Relaxed structures from a DFT study of a Ga dangling bond (backed by two As and one O) near the interface of Al2O3 on Ga-terminated GaAs(001)

They can include metastable forms and reference structures, such as a clean host or a free molecule. Learned potentials proposed many of the starting structures, and made any amorphous part.

A periodic cell (Al112As96Ga112H3O190, net moment 1 μB), relaxed in HSE06:
513
Lattice="11.3358 11.3358 0 -11.3358 11.3358 0 -0.0466 0.1965 31.2178" pbc="T T T"
O 1.738 4.089 0.233
Ga -2.67 8.693 0.15
Ga 8.665 8.693 0.151
Ga -8.768 8.823 0.225
Ga 2.569 8.823 0.222
Ga -3.171 14.083 0.249
O 1.737 15.424 0.232
Ga -11.203 11.253 0.315
Ga 0.133 11.253 0.314
Ga 8.165 14.083 0.252
Ga -5.534 16.836 0.317
Ga 5.801 16.836 0.32
Ga -6.073 11.808 0.482
Ga 5.263 11.808 0.48
Ga 2.862 2.906 0.969
Ga 2.862 14.242 0.967
As -1.522 4.294 1.382
As -1.523 15.629 1.381
As 1.255 7.153 1.466
As -4.269 7.265 1.483
As 7.066 7.264 1.482
As 1.254 18.488 1.466
As 9.892 10.05 1.736
As -7.239 10.057 1.7
As -1.443 10.05 1.736
As 4.097 10.057 1.699
As -9.995 12.672 1.914
As 1.341 12.671 1.913
As -4.373 12.801 1.868
As 6.962 12.8 1.868
As 4.37 4.441 1.951
As 4.369 15.776 1.952
Ga -2.875 5.74 2.918
Ga -2.875 17.076 2.916
Ga -0.118 2.967 2.988
Ga 2.691 5.847 3.029
Ga -5.728 8.607 2.997
Ga 5.608 8.607 2.996
Ga -0.118 14.303 2.987
Ga 2.69 17.182 3.029
Ga -0.039 8.531 3.052
Ga -0.04 19.866 3.052
Ga -2.888 11.379 3.188
Ga 8.447 11.378 3.188
Ga -8.548 11.35 3.299
Ga 2.788 11.349 3.297
Ga -5.636 14.301 3.328
Ga 5.699 14.3 3.329
As 1.328 4.352 4.445
As -1.485 7.122 4.444
As 1.327 15.687 4.445
As -1.486 18.457 4.444
As -1.492 1.561 4.502
As -7.175 7.228 4.456
As 4.161 7.228 4.457
As -4.337 9.959 4.527
As 6.999 9.958 4.527
As -1.492 12.897 4.502
As -4.2 4.431 4.567
As 1.325 9.921 4.581
As -7.13 12.846 4.615
As 4.205 12.845 4.615
As -4.2 15.768 4.567
As 1.324 21.257 4.582
Ga 2.735 2.951 5.936
Ga -0.065 5.749 5.907
Ga -5.746 5.804 5.891
Ga 5.59 5.804 5.892
Ga -2.891 8.536 5.908
Ga 8.444 8.534 5.909
Ga -0.077 11.435 5.909
Ga 11.258 11.434 5.91
Ga 2.734 14.286 5.936
Ga -0.067 17.084 5.907
Ga -2.861 2.949 5.976
Ga 2.788 8.576 5.979
Ga -5.707 11.412 5.984
Ga 5.628 11.41 5.985
Ga -2.861 14.286 5.976
Ga 2.786 19.911 5.979
As 4.19 4.368 7.321
As -1.484 9.997 7.316
As 9.851 9.996 7.316
As 4.189 15.704 7.32
As 1.339 1.501 7.351
As -1.452 4.349 7.379
As -4.329 7.171 7.357
As 1.351 7.155 7.357
As 7.007 7.171 7.36
As -7.144 10.006 7.383
As 4.192 10.005 7.385
As 1.338 12.837 7.351
As -4.293 12.86 7.367
As 7.043 12.858 7.367
As -1.453 15.686 7.38
As 1.349 18.491 7.357
Ga -0.066 2.911 8.787
Ga -2.907 5.747 8.775
Ga 2.787 5.764 8.768
Ga -5.723 8.597 8.793
Ga -0.059 8.604 8.766
Ga 5.612 8.596 8.796
Ga -8.57 11.425 8.785
Ga -2.873 11.418 8.755
Ga 2.766 11.425 8.785
Ga 8.462 11.416 8.756
Ga -0.068 14.247 8.787
Ga -5.741 14.278 8.764
Ga 5.594 14.277 8.76
Ga -2.909 17.082 8.779
Ga 2.785 17.099 8.767
Ga -0.061 19.938 8.768
As 1.37 4.335 10.154
As -1.495 7.188 10.172
As 4.178 7.194 10.208
As -4.288 10.024 10.174
As 1.358 10.005 10.221
As 7.048 10.021 10.179
As -7.142 12.844 10.183
As -1.479 12.818 10.208
As 4.194 12.846 10.18
As 9.858 12.816 10.206
As -4.323 15.672 10.214
As 1.366 15.672 10.155
As 7.014 15.672 10.209
As -1.499 18.524 10.177
As 4.179 18.528 10.204
As 1.358 21.34 10.22
Ga -0.04 5.77 11.543
Ga -0.047 17.103 11.547
Ga 2.753 2.918 11.578
Ga -5.727 5.792 11.616
Ga 5.608 5.793 11.623
Ga -2.899 8.606 11.609
Ga 8.433 8.602 11.619
Ga -5.697 11.43 11.592
Ga 5.636 11.431 11.591
Ga -2.931 14.204 11.628
Ga 8.406 14.205 11.623
Ga 2.75 14.253 11.574
Ga 2.774 8.595 11.677
Ga -0.048 11.432 11.652
Ga 11.288 11.431 11.651
Ga 2.774 19.926 11.673
As -1.436 4.315 12.921
As -1.449 15.655 12.929
As 4.146 4.353 12.96
As 1.329 7.128 13.048
As -4.349 7.254 13.044
As -7.079 10.033 13.033
As 4.255 10.04 13.037
As 4.146 15.688 12.954
As 1.327 18.463 13.045
As 1.378 1.531 13.055
As 6.98 7.253 13.059
As -1.458 9.976 13.05
As 9.878 9.978 13.052
As -4.344 12.802 13.105
As 6.993 12.805 13.098
As 1.377 12.87 13.054
Ga -2.844 5.761 14.245
Ga -2.866 17.087 14.271
Ga -0.055 2.987 14.442
Ga -8.453 11.485 14.435
Ga 2.885 11.498 14.439
Ga -5.85 14.29 14.41
Ga -0.062 14.323 14.437
Ga 5.485 14.289 14.404
Ga 2.778 5.71 14.458
Ga -0.027 8.588 14.496
Ga -2.902 11.316 14.492
Ga 8.438 11.327 14.488
Ga 2.776 17.043 14.451
Ga -0.029 19.92 14.495
Ga -5.787 8.615 14.589
Ga 5.547 8.621 14.604
As -4.346 4.447 15.582
As -4.381 15.784 15.626
As -1.493 7.046 15.83
As -9.753 9.953 15.784
As 1.579 9.964 15.782
As -1.466 12.829 15.796
As 9.877 12.83 15.802
As -1.497 18.388 15.831
As 3.986 7.221 15.904
As 4.004 18.544 15.893
As 1.367 4.312 15.963
As -7.217 12.971 15.985
As 4.112 12.991 15.995
As 1.356 15.653 15.958
As -4.248 9.95 16.082
As 7.092 9.972 16.076
Ga -3.122 14.22 16.891
Ga 8.224 14.231 16.895
Ga -5.718 5.828 17.045
Ga -11.101 11.531 16.978
Ga 0.221 11.532 16.976
Ga 5.575 5.833 17.146
Ga -5.522 11.725 17.231
Ga 5.817 11.745 17.227
Ga 0.171 5.981 17.33
Ga -3.132 8.021 17.346
Ga 0.159 17.318 17.331
Ga -3.114 19.394 17.347
Ga 2.411 2.713 17.598
Ga 2.375 14.062 17.609
Ga 2.639 8.597 17.692
Ga 2.647 19.918 17.694
O 0.901 7.687 17.915
O -4.34 13.1 17.893
O 7.001 13.119 17.894
O 0.907 19.017 17.916
O -4.672 7.162 17.96
O 6.672 7.235 17.951
H 5.019 16.096 18.044
O -10.027 12.57 18.189
O 1.288 12.575 18.188
O -0.168 10.414 18.434
O -0.157 21.75 18.437
O -2.619 3.69 18.462
O -2.632 15.008 18.463
O 4.308 8.408 18.65
O -7.023 8.385 18.654
O -6.54 11.222 18.702
O 4.802 11.235 18.697
Al -0.236 8.709 18.814
Al -0.222 20.044 18.822
O -0.069 5.079 18.929
O -1.912 8.014 18.863
O -0.088 16.413 18.925
O -1.899 19.356 18.869
O 2.899 3.88 18.978
O 2.819 15.221 19.01
O -9.009 9.978 19.22
O 2.32 9.991 19.219
Al -5.521 7.612 19.549
Al 5.817 7.643 19.536
Al -3.791 13.767 19.496
Al 7.555 13.777 19.502
Al -10.207 11.289 19.555
Al 1.118 11.296 19.554
Al -1.3 3.876 19.684
Al -1.317 15.212 19.688
Al -7.31 9.739 19.797
Al 4.022 9.763 19.79
O -4.975 15.119 20.047
Al 1.382 4.758 20.139
Al -6.121 12.108 20.122
Al 5.22 12.127 20.115
O 6.393 15.115 20.082
Al -6.956 15.347 20.116
Al 4.381 15.384 20.083
Al 1.372 16.086 20.127
O 4.918 6.046 20.193
O 4.921 17.386 20.228
O -2.191 2.307 20.314
O 1.887 6.593 20.291
O -4.412 12.083 20.327
O 6.929 12.095 20.326
O -2.217 13.649 20.333
O 1.881 17.926 20.292
O 0.361 3.173 20.35
O -3.992 6.906 20.405
O 0.331 14.504 20.355
O -4.002 18.252 20.399
O -5.265 9.3 20.451
O 6.075 9.316 20.451
Al -2.455 7.69 20.581
O -0.02 8.597 20.59
Al -2.461 19.03 20.579
O -0.01 19.935 20.597
O -6.976 13.548 20.719
O 4.355 13.568 20.692
Al -4.103 5.196 20.812
O -0.439 11.283 20.781
O 10.904 11.28 20.785
Al -4.126 16.54 20.791
O -2.288 4.913 20.863
O -2.311 16.255 20.856
Al 3.477 6.695 21.029
O -9.474 12.216 21.005
O 1.856 12.224 21
Al 3.466 18.019 21.048
O -2.598 9.368 21.113
O 8.74 9.374 21.113
O -7.499 8.433 21.17
O 3.847 8.442 21.158
Al -4.003 10.496 21.213
Al 7.336 10.507 21.211
O -7.054 11.002 21.194
O 4.282 11.021 21.184
O 3.074 4.638 21.277
O 3.084 15.988 21.282
Al 0.575 7.075 21.411
Al -1.602 12.46 21.36
Al 9.742 12.459 21.358
Al 0.572 18.407 21.412
Al -0.932 9.8 21.592
O 0.291 16.631 21.645
Al -0.928 21.133 21.594
Al 0.903 2.203 21.67
O 0.305 5.298 21.652
Al 0.894 13.542 21.67
Al -7.947 12.501 21.833
Al 3.388 12.524 21.818
O -1.446 7.14 22.049
O -1.453 18.478 22.046
Al 5.032 9.27 22.243
O -2.768 11.572 22.234
O 8.57 11.581 22.234
Al -6.311 9.263 22.252
Al -1.345 5.267 22.393
Al -1.358 16.605 22.386
O -4.578 5.203 22.528
O -4.597 16.53 22.51
O -0.565 1.851 22.62
O -0.57 13.181 22.624
O 2.164 2.732 22.825
O -4.862 10.32 22.85
O 6.476 10.326 22.848
O 2.162 14.074 22.817
O 3.551 6.551 22.902
O 3.548 17.883 22.92
Al 2.977 4.474 23.036
O 1.056 7.685 23.014
O -5.295 7.868 23.044
O 6.043 7.87 23.039
Al 2.986 15.811 23.036
O 1.052 19.014 23.019
O -2.314 3.857 23.317
Al -5.944 6.181 23.332
Al 5.388 6.184 23.327
O -0.585 9.684 23.326
O -4.665 13.444 23.268
O 6.677 13.446 23.271
O -2.321 15.193 23.31
O -0.586 21.017 23.329
O -7.348 12.178 23.468
O 3.987 12.19 23.456
Al -4.111 15.13 23.504
Al 7.231 15.131 23.513
O -7.612 9.398 23.606
O 3.727 9.403 23.595
O -6.712 15.71 23.623
O 4.633 15.709 23.625
Al -0.681 7.623 23.824
Al 2.654 7.918 23.784
Al -3.674 11.678 23.761
Al 7.662 11.683 23.761
Al -0.685 18.958 23.824
Al 2.649 19.249 23.793
Al -1.496 2.458 24
O -0.701 5.828 24.023
Al -1.501 13.797 23.999
O -0.71 17.162 24.019
Al -4.199 8.861 24.095
Al 7.137 8.863 24.092
O -9.846 12.013 24.277
O 1.49 12.017 24.271
Al -5.999 12.948 24.281
Al 5.337 12.952 24.278
Al 3.082 10.893 24.448
Al 0.382 10.662 24.472
Al -8.255 10.886 24.461
Al 0.381 21.994 24.476
Al 1.534 2.563 24.611
O 2.02 4.437 24.555
O -3.09 10.187 24.576
O 8.245 10.19 24.575
Al 1.533 13.902 24.606
O 2.025 15.771 24.554
O -2.559 7.81 24.686
O -2.562 19.148 24.683
O -2.575 12.73 24.838
O 8.764 12.73 24.841
O -0.179 3.082 24.957
O 1.768 9.687 25.007
O -0.181 14.421 24.953
O 1.764 21.019 25.017
O -6.03 6.281 25.084
O 5.301 6.283 25.078
O -4.912 11.83 25.213
O 6.424 11.832 25.212
O -4.519 15.549 25.152
O 6.82 15.546 25.16
Al -0.463 4.803 25.391
Al -6.327 15.79 25.408
Al 5.012 15.789 25.413
Al -0.466 16.141 25.388
O 2.325 7.181 25.46
Al -1.85 9.379 25.502
O -6.658 13.981 25.517
O 4.679 13.981 25.517
O 2.321 18.514 25.469
Al -1.853 20.715 25.503
O -0.31 8.174 25.565
O -5.22 8.952 25.629
O 6.114 8.954 25.624
O -0.316 19.505 25.568
O -0.724 10.774 25.824
O -0.727 22.108 25.827
O -7.345 11.39 25.937
O 3.99 11.392 25.927
Al 2.243 5.46 26.007
Al 2.243 16.792 26.01
Al 1.339 8.463 26.22
Al 1.333 19.794 26.228
O -1.94 5.129 26.325
Al -5.478 7.33 26.345
Al 5.856 7.331 26.34
O -1.943 16.465 26.323
O 2.025 2.293 26.37
Al -5.685 10.521 26.374
Al 5.649 10.523 26.369
Al -3.543 12.483 26.416
Al 7.792 12.484 26.417
O 2.023 13.629 26.367
Al -2.371 7.096 26.498
Al -2.372 18.432 26.497
O 3.752 4.868 26.636
Al -7.634 13.06 26.598
Al 3.699 13.059 26.594
O 3.752 16.202 26.639
Al -3.726 4.569 26.715
O 0.626 5.231 26.728
Al -3.729 15.905 26.708
O 0.623 16.565 26.726
O -3.991 6.503 26.82
O -3.994 17.839 26.814
O -3.417 14.113 27.033
O 7.92 14.112 27.037
O -2.453 8.906 27.096
O -2.456 20.241 27.096
O -6.722 7.236 27.584
O 4.613 7.237 27.581
Al -0.801 11.081 27.553
Al 10.534 11.08 27.555
O -4.654 11.49 27.61
O 6.681 11.49 27.609
O 2.086 9.017 27.744
O 2.085 20.35 27.749
Al 0.858 2.293 27.769
O -6.506 9.837 27.847
O 4.828 9.84 27.842
O -2.262 12.017 27.795
O 9.072 12.016 27.798
Al 0.858 13.63 27.766
O -5.293 15.865 27.781
O 6.043 15.865 27.785
O -0.664 3.159 27.985
O -1.385 6.912 27.987
O -10.644 11.887 28.02
O 0.693 11.888 28.019
O -0.664 14.494 27.983
O -1.388 18.247 27.987
Al -0.932 5.171 28.083
Al -0.934 16.505 28.082
O -6.988 13.011 28.213
O 4.346 13.01 28.208
Al 4.503 5.54 28.251
Al 4.502 16.875 28.253
Al -2.324 2.653 28.421
Al -7.593 8.539 28.386
Al 3.742 8.541 28.382
Al -2.325 13.989 28.418
O -0.326 9.696 28.508
O -0.327 21.029 28.508
O -2.719 4.513 28.724
O -2.718 15.847 28.725
Al -1.673 8.541 28.758
Al -6.505 11.314 28.766
Al 4.832 11.316 28.763
Al -1.675 19.876 28.758
Al -9.913 10.35 28.912
Al 1.423 10.351 28.91
O 1.86 2.833 29.11
O 3.027 5.377 29.099
O 1.86 14.169 29.108
O 3.024 16.716 29.099
Al -3.643 11.454 29.21
Al 7.694 11.454 29.21
Al -4.393 4.858 29.275
O -8.314 11.29 29.279
O 3.022 11.289 29.278
Al -4.392 16.193 29.271
Al -8.203 13.049 29.525
Al 3.133 13.049 29.522
O 0.096 5.338 29.572
O 0.094 16.673 29.571
O -5.661 6.023 29.726
O 5.677 6.024 29.722
O -2.912 9.842 29.709
O 8.423 9.842 29.709
Al 1.712 4.573 29.778
Al 1.71 15.908 29.777
O -3.044 13.184 29.869
O 8.293 13.184 29.872
O -7.828 8.481 30.061
O 3.506 8.481 30.057
O -5.327 11.452 30.077
O 6.009 11.453 30.076
H -0.564 0.967 30.404
H -0.564 12.303 30.403
O -1.554 7.72 30.459
O -1.555 19.055 30.459
O 1.177 10.148 30.695
O 1.176 21.483 30.696
O -4.424 15.565 30.908
O 6.913 15.567 30.911
O -7.403 13.302 31.047
O 3.933 13.303 31.045
Ga -0.478 6.254 31.127
Ga -0.479 17.589 31.126
